Relaxed structures from a DFT study of N on O's site in amorphous In-Ga oxide (In:Ga = 1:1)

They can include metastable forms and reference structures, such as a clean host or a free molecule. Learned potentials proposed many of the starting structures, and made any amorphous part.

A periodic cell (Ga36In36NO107, charge +1), relaxed in r2SCAN:
180
Lattice="13.2056 0 0 0 13.2056 0 0 0 13.2056" pbc="T T T"
Ga 1.804 6.399 0.144
In 10.629 4.695 0.469
In 1.031 3.251 0.623
O 6.421 8.472 0.588
Ga 12.5 8.719 0.636
O 4.438 3.257 0.794
O 7.152 3.372 0.801
Ga 5.836 4.596 0.835
O 9.177 6.411 0.857
O 2.925 7.611 0.921
Ga 2.322 9.341 0.886
In 6.623 12.812 1.094
O 9.658 2.666 1.189
O 1.639 5.096 1.445
O 4.57 0.141 1.519
O 11.732 11.141 1.454
O 1.65 11.961 1.456
O 0.63 9.427 1.697
Ga 7.445 9.518 1.739
In 11.247 1.491 1.761
O 2.166 1.848 1.836
O 3.768 9.966 1.846
In 4.819 7.979 1.943
O 9.258 9.266 1.882
O 7.731 11.319 1.94
Ga 4.008 1.879 1.999
O 5.437 5.901 2.028
Ga 9.934 7.55 2.099
O 11.702 8.046 2.137
O 12.921 2.646 2.408
Ga 0.144 11.476 2.422
O 10.835 5.17 2.475
In 9.778 11.276 2.487
In 8.085 2.616 2.594
In 3.608 11.841 2.63
O 10.121 0.131 2.841
O 7 0.885 2.785
O 12.881 0.025 3.001
Ga 0.925 1.373 3.131
O 6.411 8.95 3.147
O 7.247 4.375 3.414
In 2.286 5.799 3.386
Ga 12.938 8.634 3.454
O 3.695 7.347 3.579
In 12.092 4.092 3.71
O 4.523 1.944 3.788
Ga 5.685 5.309 3.773
O 9.272 7.222 3.801
O 0.738 7.209 3.904
O 9.651 3.089 4.019
In 9.13 5.156 3.961
O 0.184 10.457 4.011
O 3.952 4.629 4.09
O 2.259 12.286 4.146
Ga 5.905 0.739 4.255
O 4.957 12.319 4.449
In 11.315 0.029 4.587
O 0.829 4.578 4.556
O 10.383 11.169 4.6
O 1.657 1.705 4.76
Ga 7.052 8.436 4.76
O 6.29 6.729 4.883
O 11.711 8.71 4.929
O 12.014 2.295 5.049
O 11.415 5.457 5.2
Ga 4.138 3.197 5.301
Ga 10.093 7.878 5.342
Ga 2.768 0.365 5.43
In 4.13 7.972 5.436
Ga 1.581 10.979 5.398
O 7.519 11.818 5.35
O 8.602 9.054 5.531
Ga 10.212 2.423 5.622
In 0.084 6.327 5.695
O 2.882 9.668 5.713
Ga 12.006 10.459 5.701
Ga 5.777 11.208 5.739
O 9.704 0.671 5.837
O 6.788 1.338 5.767
O 5.761 9.337 5.835
O 5.767 3.891 5.925
Ga 9.055 10.8 5.925
O 12.572 12.307 5.901
O 8.719 5.368 5.953
In 0.718 3.085 6.079
O 2.28 6.784 6.223
O 3.863 1.52 6.32
Ga 8.044 0.164 6.496
In 6.822 5.693 6.725
O 0.416 10.164 6.696
O 2.155 12.352 6.722
O 2.948 3.84 6.751
O 10.44 7.33 7.024
In 10.463 5.167 7.096
O 4.767 6.661 7.094
O 10.696 10.318 7.146
Ga 6.623 2.735 7.169
In 1.776 8.676 7.246
O 10.182 3.093 7.279
Ga 3.219 5.599 7.332
O 0.002 7.545 7.431
O 13.031 4.631 7.464
O 5.41 11.713 7.502
O 8.629 11.801 7.548
O 0.502 1.731 7.62
In 0.008 12.93 7.789
O 7.853 1.321 8.103
Ga 3.468 2.208 8.08
O 7.378 7.264 8.059
O 7.27 4.232 8.166
In 11.454 8.571 8.377
In 3.4 11.894 8.361
O 5.266 2.489 8.451
O 11.154 13.182 8.492
In 5.46 8.015 8.638
O 3.345 8.961 8.605
Ga 10.318 11.553 8.628
In 9.873 1.699 8.836
In 7.007 11.299 8.918
O 10.137 5.733 9.042
O 2.54 5.834 9.011
In 0.447 6.124 8.958
O 3.327 0.611 9.111
In 13.142 3.105 9.137
Ga 8.751 7.018 9.238
O 1.074 11.858 9.262
O 2.298 2.981 9.35
O 9.763 8.475 9.608
O 6.32 9.556 9.739
O 11.618 10.451 9.699
O 11.095 3.225 9.827
In 6.304 1.429 9.872
O 5.345 6.401 9.913
O 12.697 7.683 9.933
O 8.994 11.358 10.02
In 6.506 4.698 10.073
O 4.061 11.232 10.201
O 0.52 4.687 10.444
Ga 0.041 10.89 10.425
O 6.769 12.713 10.448
O 13.132 1.46 10.485
Ga 2.454 4.519 10.499
In 1.947 1.215 10.612
Ga 10.144 4.822 10.613
In 3.189 9.406 10.629
O 7.284 2.952 10.807
O 8.242 5.941 10.757
O 9.615 1.048 10.872
O 4.4 4.215 10.97
In 9.874 9.755 11.243
O 1.126 9.532 11.297
Ga 8.696 12.709 11.4
O 4.962 1.394 11.576
Ga 4.514 6.38 11.551
Ga 12.165 7.263 11.594
In 11.487 2.095 11.652
O 4.524 8.278 11.698
In 4.608 12.58 11.66
O 2.71 5.963 11.818
O 11.045 5.889 11.863
In 6.197 9.575 11.898
O 9.776 3.689 12.017
O 8.153 8.864 11.955
O 13.033 11.784 12.049
O 2.239 2.923 12.087
O 2.606 13.157 12.109
Ga 4.11 2.875 12.199
O 11.456 8.864 12.359
N 2.098 10.161 12.358
O 9.857 11.543 12.447
In 8.272 2.404 12.548
O 5.999 5.744 12.565
In 7.808 6.931 12.624
Ga 1.522 11.921 12.831
O 7.871 0.392 12.861
O 5.738 11.369 12.877
O 0.2 7.244 13.004
Ga 11.493 12.053 13.034
O 12.305 3.408 13.119
O 11.662 0.641 13.17

A periodic cell (Ga36In36NO107, charge +1), relaxed in HSE06:
180
Lattice="13.2056 0 0 0 13.2056 0 0 0 13.2056" pbc="T T T"
Ga 1.823 6.403 0.151
In 10.631 4.682 0.469
In 1.032 3.266 0.625
O 6.416 8.495 0.593
Ga 12.512 8.677 0.63
O 4.47 3.233 0.783
O 7.175 3.423 0.794
Ga 5.828 4.609 0.835
O 9.198 6.432 0.848
O 2.937 7.633 0.903
Ga 2.322 9.358 0.872
In 6.635 12.822 1.081
O 9.649 2.66 1.198
O 4.579 0.137 1.527
O 1.654 5.104 1.454
O 11.72 11.165 1.466
O 1.648 11.944 1.45
O 0.627 9.413 1.677
Ga 7.445 9.529 1.747
In 11.231 1.488 1.761
O 2.16 1.87 1.843
O 3.764 9.974 1.844
In 4.814 7.989 1.949
O 9.253 9.274 1.92
O 7.743 11.33 1.918
Ga 4.005 1.875 1.997
O 5.416 5.907 2.031
Ga 9.936 7.56 2.107
O 11.708 8.036 2.137
O 12.897 2.644 2.401
Ga 0.14 11.48 2.42
O 10.825 5.133 2.475
In 9.779 11.28 2.509
In 8.07 2.647 2.588
In 3.621 11.84 2.631
O 6.998 0.913 2.761
O 10.147 0.124 2.854
O 12.894 0.021 3.018
Ga 0.908 1.389 3.122
O 6.422 8.933 3.144
O 7.244 4.404 3.403
In 2.283 5.799 3.408
Ga 12.942 8.63 3.456
O 3.694 7.346 3.585
In 12.091 4.096 3.712
O 4.527 1.948 3.78
Ga 5.68 5.327 3.773
O 9.308 7.204 3.81
O 0.724 7.196 3.923
O 9.605 3.095 4.038
In 9.121 5.155 3.976
O 0.204 10.45 3.996
O 3.955 4.638 4.106
Ga 5.909 0.74 4.237
O 2.292 12.275 4.154
O 5.005 12.3 4.403
In 11.323 0.024 4.596
O 0.822 4.571 4.56
O 10.381 11.171 4.61
O 1.615 1.703 4.762
Ga 7.044 8.438 4.767
O 6.29 6.73 4.896
O 11.704 8.729 4.918
O 11.999 2.302 5.033
O 11.426 5.423 5.229
Ga 4.151 3.198 5.304
Ga 10.101 7.891 5.346
Ga 2.722 0.376 5.435
In 4.131 7.971 5.438
Ga 1.598 10.96 5.388
O 7.538 11.811 5.358
O 8.602 9.048 5.529
Ga 10.207 2.424 5.618
In 0.083 6.31 5.714
O 2.889 9.651 5.723
Ga 12.013 10.456 5.714
Ga 5.792 11.215 5.722
O 9.714 0.673 5.833
O 6.782 1.315 5.764
O 5.753 9.348 5.809
O 5.784 3.876 5.924
Ga 9.061 10.793 5.932
O 12.558 12.301 5.918
O 8.695 5.371 5.961
In 0.684 3.08 6.078
O 2.283 6.781 6.226
O 3.833 1.522 6.303
Ga 8.056 0.164 6.491
In 6.808 5.691 6.741
O 0.431 10.144 6.666
O 2.153 12.34 6.714
O 2.981 3.842 6.766
O 10.464 7.319 7.016
In 10.422 5.169 7.095
O 4.767 6.674 7.097
Ga 6.619 2.719 7.171
In 1.781 8.671 7.245
O 10.7 10.302 7.156
O 10.194 3.095 7.274
Ga 3.226 5.604 7.331
O 0.015 7.542 7.436
O 13.083 4.628 7.471
O 5.419 11.71 7.487
O 8.63 11.795 7.55
O 0.468 1.739 7.618
In -0.001 12.938 7.795
O 7.881 1.339 8.087
Ga 3.463 2.219 8.072
O 7.361 7.252 8.086
O 7.207 4.233 8.186
In 3.425 11.941 8.327
O 5.271 2.404 8.432
In 11.443 8.549 8.39
O 11.149 13.166 8.493
O 3.329 8.917 8.624
Ga 10.317 11.537 8.633
In 5.449 8.006 8.664
In 9.899 1.691 8.822
In 7.01 11.3 8.912
O 10.07 5.694 9.042
O 2.554 5.839 9.009
In 0.475 6.124 8.952
O 3.249 0.625 9.078
In 13.171 3.115 9.149
O 1.029 11.842 9.241
Ga 8.724 7.006 9.277
O 2.309 2.992 9.359
O 9.765 8.445 9.627
O 6.297 9.575 9.735
O 11.608 10.429 9.708
O 11.12 3.216 9.826
In 6.334 1.442 9.882
O 5.334 6.404 9.932
O 12.671 7.639 9.923
O 8.994 11.341 10.015
In 6.503 4.712 10.101
O 4.04 11.268 10.166
O 0.548 4.698 10.437
Ga 0.022 10.9 10.429
O 6.796 12.726 10.417
O 13.15 1.481 10.499
Ga 2.483 4.535 10.491
In 1.957 1.239 10.628
Ga 10.183 4.791 10.609
In 3.193 9.447 10.614
O 9.627 1.048 10.848
O 7.26 2.966 10.841
O 8.211 5.956 10.791
O 4.41 4.201 10.966
In 9.873 9.745 11.244
O 1.136 9.56 11.299
Ga 8.706 12.716 11.38
O 4.935 1.381 11.534
Ga 4.518 6.426 11.569
Ga 12.161 7.244 11.591
In 4.594 12.579 11.647
In 11.498 2.088 11.651
O 4.525 8.319 11.678
O 2.737 5.956 11.835
O 11.056 5.861 11.861
In 6.205 9.585 11.898
O 9.79 3.671 12.016
O 8.147 8.866 11.956
O 2.25 2.915 12.109
O 13.024 11.788 12.056
O 2.599 13.146 12.094
Ga 4.118 2.87 12.191
N 2.082 10.164 12.336
O 11.454 8.836 12.363
O 9.865 11.544 12.42
In 8.274 2.416 12.56
O 5.984 5.781 12.587
In 7.807 6.942 12.642
O 7.865 0.407 12.838
O 5.746 11.39 12.844
Ga 1.516 11.92 12.827
O 0.209 7.221 12.99
Ga 11.485 12.055 13.04
O 12.314 3.405 13.116
O 11.63 0.645 13.173

A periodic cell (Ga36In36NO107, net moment 1 μB), relaxed in r2SCAN:
180
Lattice="13.2056 0 0 0 13.2056 0 0 0 13.2056" pbc="T T T"
O 12.203 3.316 0.023
Ga 1.817 6.433 0.183
In 10.509 4.638 0.514
In 0.998 3.258 0.638
O 6.368 8.435 0.584
Ga 12.512 8.842 0.656
O 4.395 3.256 0.842
O 7.124 3.287 0.784
Ga 5.832 4.547 0.85
O 9.116 6.393 0.883
In 6.548 12.753 1.026
O 9.65 2.576 1.148
Ga 2.432 9.277 1.097
O 2.943 7.511 1.159
O 11.854 11.055 1.414
O 4.542 0.132 1.547
O 1.543 5.123 1.464
O 1.702 11.954 1.463
In 11.338 1.497 1.649
O 0.692 9.431 1.748
Ga 7.504 9.456 1.659
O 9.321 9.218 1.828
O 7.765 11.271 1.768
O 2.138 1.863 1.87
Ga 3.98 1.87 2.033
O 5.442 5.858 2.045
Ga 9.995 7.489 2.1
In 4.901 7.936 2.086
O 11.763 8.029 2.129
O 3.807 9.894 2.142
In 9.808 11.236 2.357
O 12.907 2.712 2.458
O 10.777 5.197 2.49
Ga 0.208 11.514 2.452
In 8.099 2.533 2.573
O 10.149 0.093 2.672
O 6.994 0.811 2.742
In 3.622 11.85 2.696
O 12.881 0.063 2.977
O 6.542 8.91 3.127
Ga 0.894 1.443 3.177
O 7.191 4.276 3.365
In 2.341 5.838 3.361
Ga 12.979 8.663 3.453
In 12.103 4.228 3.744
O 4.485 1.87 3.828
Ga 5.661 5.276 3.803
O 3.877 7.244 3.778
O 9.314 7.197 3.793
In 9 5.146 3.945
O 0.895 7.336 3.926
O 9.614 3.091 4.007
O 0.202 10.499 4.04
O 3.936 4.548 4.051
Ga 5.908 0.694 4.223
O 2.258 12.331 4.203
O 5.022 12.244 4.394
In 11.207 0.002 4.478
O 10.382 11.147 4.513
O 0.855 4.701 4.58
O 1.619 1.782 4.803
O 6.522 6.604 4.833
Ga 7.092 8.365 4.761
O 11.761 8.707 4.942
O 12.022 2.479 5.069
O 11.507 5.687 5.21
Ga 4.141 3.191 5.326
Ga 10.166 7.786 5.345
O 7.577 11.777 5.323
Ga 2.705 0.443 5.47
O 8.645 8.993 5.528
Ga 1.565 11.041 5.477
Ga 10.219 2.465 5.618
In 3.988 8.056 5.627
In 0.187 6.513 5.727
Ga 11.997 10.497 5.672
Ga 5.835 11.146 5.677
O 9.677 0.703 5.752
O 6.759 1.28 5.752
O 5.765 9.286 5.771
O 12.504 12.402 5.827
O 5.799 3.862 5.892
Ga 9.082 10.74 5.9
O 8.829 5.331 5.968
O 2.85 9.784 5.955
In 0.705 3.221 6.098
O 3.844 1.545 6.371
O 2.264 6.883 6.399
Ga 8.05 0.141 6.48
In 6.892 5.664 6.714
O 0.347 10.306 6.747
O 2.944 3.883 6.781
O 2.129 12.443 6.781
In 10.596 5.194 7.116
O 4.833 6.579 7.052
O 10.421 7.367 7.085
O 10.67 10.383 7.093
Ga 6.646 2.716 7.157
O 10.225 3.111 7.286
Ga 3.245 5.644 7.407
O 5.464 11.688 7.422
O 12.962 4.719 7.524
O 0 7.65 7.51
O 0.445 1.856 7.611
In 1.703 8.909 7.608
O 8.597 11.779 7.562
In 13.042 13.104 7.691
O 7.392 7.251 8.042
O 7.828 1.316 8.061
Ga 3.455 2.298 8.105
O 7.36 4.199 8.131
In 3.539 11.98 8.275
O 5.247 2.662 8.442
In 11.445 8.627 8.406
O 11.017 0.07 8.46
O 3.562 8.74 8.594
Ga 10.255 11.609 8.617
In 5.504 7.954 8.688
In 9.766 1.802 8.872
In 6.995 11.286 8.923
In 0.465 6.188 9.013
O 10.115 5.736 9.056
O 2.531 5.763 9.085
O 3.543 0.656 9.166
In 13.076 3.182 9.166
Ga 8.78 7.043 9.199
O 0.906 12.414 9.336
O 2.234 2.906 9.39
O 9.676 8.581 9.566
O 1.165 9.554 9.641
O 11.556 10.553 9.64
O 6.376 9.54 9.767
In 6.062 1.435 9.869
O 11.021 3.28 9.867
O 5.362 6.286 9.896
In 6.558 4.645 10.03
O 12.434 7.52 9.967
Ga 0.1 10.961 10.129
O 3.833 11.163 10.134
O 8.935 11.46 10.103
O 6.387 12.692 10.283
In 1.802 0.997 10.434
O 13.058 1.572 10.508
O 0.489 4.716 10.496
Ga 2.398 4.438 10.586
In 3.02 9.292 10.586
O 7.292 2.86 10.697
Ga 10.104 4.87 10.655
O 8.244 5.983 10.754
O 9.656 1.085 10.941
O 4.352 4.156 11.019
In 9.851 9.746 11.258
Ga 4.515 6.292 11.532
In 4.559 12.54 11.513
Ga 8.921 12.701 11.523
O 4.503 8.204 11.604
O 4.987 1.37 11.745
In 11.451 2.117 11.67
Ga 12.127 7.229 11.691
O 2.704 5.952 11.871
In 6.122 9.541 11.89
O 9.654 3.722 12.03
O 11.039 5.836 11.976
O 0.005 11.389 11.999
O 2.559 13.108 12.031
O 2.168 2.932 12.114
O 8.138 8.916 12.058
Ga 4.024 2.819 12.253
O 11.413 8.846 12.4
In 8.198 2.353 12.491
O 10.033 11.517 12.484
O 6.007 5.688 12.571
In 7.771 6.933 12.628
N 2.376 10.01 12.555
O 7.839 0.308 12.787
O 5.597 11.333 12.849
Ga 1.677 11.763 12.825
O 0.297 7.41 12.956
Ga 11.728 11.96 12.97
O 11.868 0.548 13.108

A periodic cell (Ga36In36NO107, net moment 1 μB), relaxed in HSE06:
180
Lattice="13.2056 0 0 0 13.2056 0 0 0 13.2056" pbc="T T T"
O 12.217 3.324 0.025
Ga 1.847 6.428 0.191
In 10.525 4.638 0.515
O 6.366 8.462 0.587
Ga 12.534 8.763 0.642
In 1.003 3.28 0.651
O 4.431 3.234 0.836
O 7.154 3.338 0.78
Ga 5.829 4.561 0.849
O 9.143 6.413 0.872
In 6.554 12.766 1.005
O 2.967 7.547 1.112
Ga 2.431 9.3 1.088
O 9.649 2.572 1.158
O 11.837 11.095 1.44
O 1.579 5.132 1.484
O 1.692 11.94 1.459
O 4.549 0.128 1.558
In 11.329 1.496 1.655
O 0.682 9.407 1.723
Ga 7.488 9.478 1.671
O 9.303 9.238 1.849
O 7.763 11.29 1.763
O 2.139 1.882 1.883
Ga 3.984 1.867 2.033
O 5.429 5.861 2.055
Ga 9.979 7.515 2.104
In 4.893 7.939 2.084
O 11.753 8.022 2.126
O 3.808 9.912 2.125
In 9.803 11.245 2.372
O 12.896 2.707 2.454
O 10.776 5.149 2.495
Ga 0.198 11.523 2.456
In 8.093 2.563 2.572
O 10.166 0.092 2.683
O 6.991 0.844 2.715
In 3.631 11.851 2.699
O 12.891 0.066 2.998
O 6.54 8.889 3.123
Ga 0.887 1.455 3.177
O 7.21 4.309 3.364
In 2.338 5.828 3.4
Ga 12.973 8.658 3.45
In 12.113 4.224 3.748
O 4.502 1.885 3.82
Ga 5.674 5.28 3.806
O 9.34 7.181 3.798
O 3.837 7.272 3.764
O 0.856 7.306 3.929
O 9.577 3.087 4.033
In 9.021 5.141 3.968
O 0.218 10.488 4.026
O 3.951 4.568 4.087
Ga 5.918 0.701 4.208
O 2.285 12.313 4.213
O 5.057 12.24 4.362
O 10.377 11.147 4.513
In 11.208 13.192 4.48
O 0.856 4.681 4.588
O 1.591 1.766 4.814
Ga 7.072 8.364 4.767
O 6.495 6.61 4.856
O 11.744 8.723 4.925
O 12.018 2.487 5.062
O 11.521 5.646 5.233
Ga 4.161 3.188 5.337
Ga 10.159 7.806 5.348
O 7.597 11.772 5.325
Ga 2.679 0.437 5.481
O 8.633 8.991 5.523
Ga 1.578 11.018 5.473
Ga 10.225 2.459 5.618
In 3.983 8.039 5.626
In 0.185 6.493 5.739
O 5.745 9.294 5.742
Ga 11.998 10.49 5.679
Ga 5.853 11.149 5.652
O 9.696 0.698 5.753
O 6.762 1.26 5.751
O 12.49 12.392 5.834
O 5.819 3.846 5.903
Ga 9.086 10.735 5.902
O 8.814 5.355 5.979
O 2.838 9.747 5.963
In 0.683 3.211 6.105
O 3.827 1.541 6.358
O 2.265 6.85 6.382
Ga 8.065 0.143 6.477
In 6.883 5.667 6.731
O 0.351 10.291 6.728
O 2.968 3.871 6.798
O 2.144 12.414 6.778
In 10.573 5.198 7.118
O 4.827 6.59 7.063
O 10.449 7.364 7.074
O 10.662 10.375 7.091
Ga 6.652 2.705 7.17
O 10.224 3.119 7.279
Ga 3.248 5.636 7.406
O 5.485 11.671 7.398
O 12.988 4.71 7.533
O 0.016 7.644 7.508
O 0.417 1.858 7.62
In 1.698 8.915 7.616
O 8.591 11.773 7.567
In 13.006 13.114 7.683
O 7.866 1.337 8.044
Ga 3.454 2.296 8.104
O 7.377 7.247 8.07
O 7.313 4.209 8.155
In 3.591 11.997 8.235
O 5.254 2.595 8.437
In 11.441 8.603 8.416
O 11.001 0.055 8.457
O 3.543 8.716 8.607
Ga 10.243 11.594 8.619
In 5.489 7.954 8.709
In 9.795 1.799 8.862
In 6.997 11.289 8.919
In 0.492 6.18 8.998
O 3.481 0.645 9.124
O 10.072 5.715 9.053
O 2.541 5.753 9.084
In 13.098 3.192 9.183
Ga 8.757 7.032 9.233
O 0.822 12.424 9.33
O 2.241 2.897 9.405
O 9.687 8.552 9.587
O 1.157 9.565 9.644
O 11.539 10.531 9.633
O 6.356 9.559 9.761
In 6.085 1.462 9.906
O 11.036 3.276 9.864
O 5.371 6.298 9.917
O 12.442 7.488 9.948
In 6.556 4.659 10.056
Ga 0.075 10.957 10.13
O 3.798 11.184 10.096
O 8.927 11.464 10.109
O 6.326 12.705 10.217
In 1.779 0.954 10.385
O 13.075 1.603 10.533
O 0.506 4.729 10.487
Ga 2.411 4.435 10.597
In 3.017 9.322 10.574
O 7.283 2.883 10.74
Ga 10.119 4.855 10.653
O 8.237 5.981 10.784
O 9.678 1.091 10.928
O 4.372 4.151 11.018
In 9.851 9.734 11.263
Ga 4.52 6.33 11.541
In 4.541 12.537 11.478
Ga 8.959 12.711 11.522
O 4.503 8.239 11.582
O 4.956 1.36 11.725
In 11.462 2.125 11.677
Ga 12.135 7.204 11.669
O 2.728 5.953 11.878
In 6.127 9.55 11.887
O 9.682 3.708 12.036
O 11.045 5.822 11.968
O 8.131 8.907 12.041
O 13.2 11.405 11.999
O 2.543 13.107 12
O 2.179 2.992 12.148
Ga 4.023 2.823 12.249
O 11.434 8.823 12.388
In 8.216 2.366 12.512
N 2.376 10.034 12.542
O 10.049 11.506 12.463
O 5.998 5.728 12.594
In 7.775 6.942 12.644
O 7.839 0.32 12.757
O 5.614 11.36 12.804
Ga 1.662 11.78 12.821
O 0.298 7.355 12.947
Ga 11.728 11.961 12.987
O 11.831 0.553 13.114

A periodic cell (Ga36In36NO107, charge -1), relaxed in r2SCAN:
180
Lattice="13.2056 0 0 0 13.2056 0 0 0 13.2056" pbc="T T T"
Ga 1.859 6.487 0.162
In 10.539 4.596 0.455
In 0.967 3.307 0.632
O 6.379 8.421 0.554
Ga 12.564 8.867 0.595
O 4.447 3.18 0.824
O 7.212 3.419 0.76
Ga 5.801 4.539 0.806
O 9.072 6.267 0.908
Ga 2.537 9.464 0.919
O 3.006 7.669 0.969
In 6.678 12.725 1.068
O 9.704 2.644 1.217
O 1.632 5.167 1.444
O 11.828 11.074 1.365
O 4.543 0.072 1.494
O 1.648 12.043 1.488
In 11.348 1.459 1.617
O 0.773 9.49 1.619
Ga 7.564 9.342 1.673
O 9.364 9.059 1.838
O 7.795 11.169 1.849
O 2.137 1.912 1.873
O 5.357 5.879 1.945
Ga 3.978 1.821 2.023
In 4.869 7.979 2.026
Ga 10.157 7.277 2.083
O 11.814 8.17 2.12
O 11.204 5.498 2.176
O 3.781 9.884 2.242
In 9.841 11.115 2.345
O 12.885 2.773 2.418
Ga 0.163 11.557 2.422
O 10.154 0.02 2.607
In 8.079 2.633 2.551
O 6.996 0.875 2.712
In 3.608 11.85 2.718
O 12.853 0.119 2.962
O 6.559 8.78 3.111
Ga 0.865 1.511 3.156
O 6.913 4.215 3.386
In 2.304 5.777 3.391
Ga 13.078 8.702 3.382
In 11.984 4.348 3.668
Ga 5.461 5.431 3.742
O 4.455 1.815 3.823
O 4.02 7.088 3.793
O 9.409 7.053 3.773
O 1.016 7.404 3.906
O 9.574 3.395 3.966
O 0.22 10.518 3.99
O 3.882 4.489 4.083
Ga 5.91 0.678 4.195
In 8.512 5.252 4.159
O 2.259 12.366 4.218
O 5.052 12.211 4.353
In 11.182 13.171 4.431
O 10.42 11.097 4.488
O 0.786 4.761 4.569
O 1.57 1.808 4.799
O 6.637 6.517 4.828
Ga 7.103 8.342 4.779
O 11.874 8.66 4.933
O 11.976 2.593 4.961
O 11.494 5.79 5.199
O 7.613 11.719 5.237
Ga 10.288 7.688 5.291
Ga 4.207 3.167 5.359
Ga 2.672 0.488 5.474
O 9.636 0.805 5.545
Ga 10.187 2.564 5.515
O 8.707 8.925 5.453
Ga 1.582 11.067 5.462
In 3.967 8.077 5.597
Ga 12.022 10.472 5.649
O 6.718 1.219 5.731
In 0.186 6.615 5.695
O 5.769 9.278 5.738
Ga 5.874 11.146 5.65
O 12.507 12.4 5.783
O 2.848 9.788 5.914
Ga 9.098 10.681 5.857
In 0.607 3.253 6.045
O 5.822 3.809 6.041
O 8.76 5.289 6.151
Ga 8.087 0.146 6.381
O 3.833 1.552 6.374
O 2.282 6.898 6.384
O 0.376 10.336 6.73
O 2.993 3.897 6.805
O 2.162 12.453 6.794
In 6.809 5.63 6.865
O 4.825 6.632 7.046
O 10.682 10.336 7.044
In 10.628 5.197 7.13
O 10.458 7.357 7.063
O 10.308 3.108 7.219
Ga 6.694 2.665 7.287
Ga 3.253 5.656 7.402
O 5.522 11.704 7.407
O 12.952 4.747 7.512
O 0.048 7.687 7.516
O 8.641 11.807 7.457
O 0.413 1.873 7.551
In 1.733 8.964 7.643
In 13.083 13.094 7.654
O 7.964 1.349 7.906
Ga 3.467 2.345 8.097
O 7.353 7.277 8.086
O 7.32 4.184 8.289
In 3.606 12.007 8.289
O 11.056 0.035 8.353
In 11.439 8.593 8.408
O 5.276 2.525 8.511
Ga 10.299 11.575 8.542
O 3.614 8.945 8.599
In 9.83 1.77 8.793
In 5.477 7.988 8.762
In 7.067 11.32 8.895
O 10.083 5.726 9.046
In 0.499 6.201 9.006
In 13.082 3.2 9.139
O 2.554 5.779 9.083
O 3.547 0.693 9.158
Ga 8.73 6.999 9.245
O 0.93 12.393 9.318
O 2.197 2.907 9.362
O 11.606 10.509 9.549
O 9.7 8.496 9.588
O 1.221 9.583 9.679
O 6.443 9.58 9.749
O 11.023 3.281 9.814
O 5.284 6.238 9.869
O 12.465 7.516 9.96
O 9.04 11.338 9.968
In 5.762 1.253 10.067
Ga 0.092 10.954 10.119
In 6.425 4.539 10.152
O 4.078 11.355 10.179
O 6.947 12.806 10.323
In 1.771 0.991 10.38
O 13.016 1.543 10.409
O 0.508 4.727 10.482
Ga 2.417 4.418 10.599
Ga 10.074 4.828 10.619
In 3.082 9.538 10.641
O 9.641 1.043 10.827
O 8.204 5.902 10.768
O 7.019 2.721 10.855
O 4.333 3.958 10.961
In 9.848 9.731 11.229
Ga 8.672 12.721 11.309
Ga 4.512 6.431 11.525
O 4.562 8.294 11.492
In 11.42 2.056 11.603
Ga 12.109 7.199 11.671
O 4.769 1.109 11.899
O 10.997 5.82 11.924
O 2.769 5.928 11.873
In 6.214 9.575 11.87
O 9.664 3.642 11.98
O 8.168 8.825 12.023
O 13.053 11.333 11.978
O 2.24 0.051 12.129
O 2.136 2.999 12.125
In 4.143 12.288 12.092
Ga 3.966 2.717 12.271
O 11.408 8.818 12.38
O 9.866 11.521 12.4
In 8.187 2.334 12.486
O 5.959 5.669 12.505
In 7.786 6.869 12.639
N 2.723 10.455 12.556
O 7.961 0.334 12.882
O 0.303 7.385 12.915
O 5.826 11.362 12.855
Ga 1.442 11.797 12.853
Ga 11.544 11.951 12.907
O 11.826 0.519 13.061
O 12.208 3.264 13.142
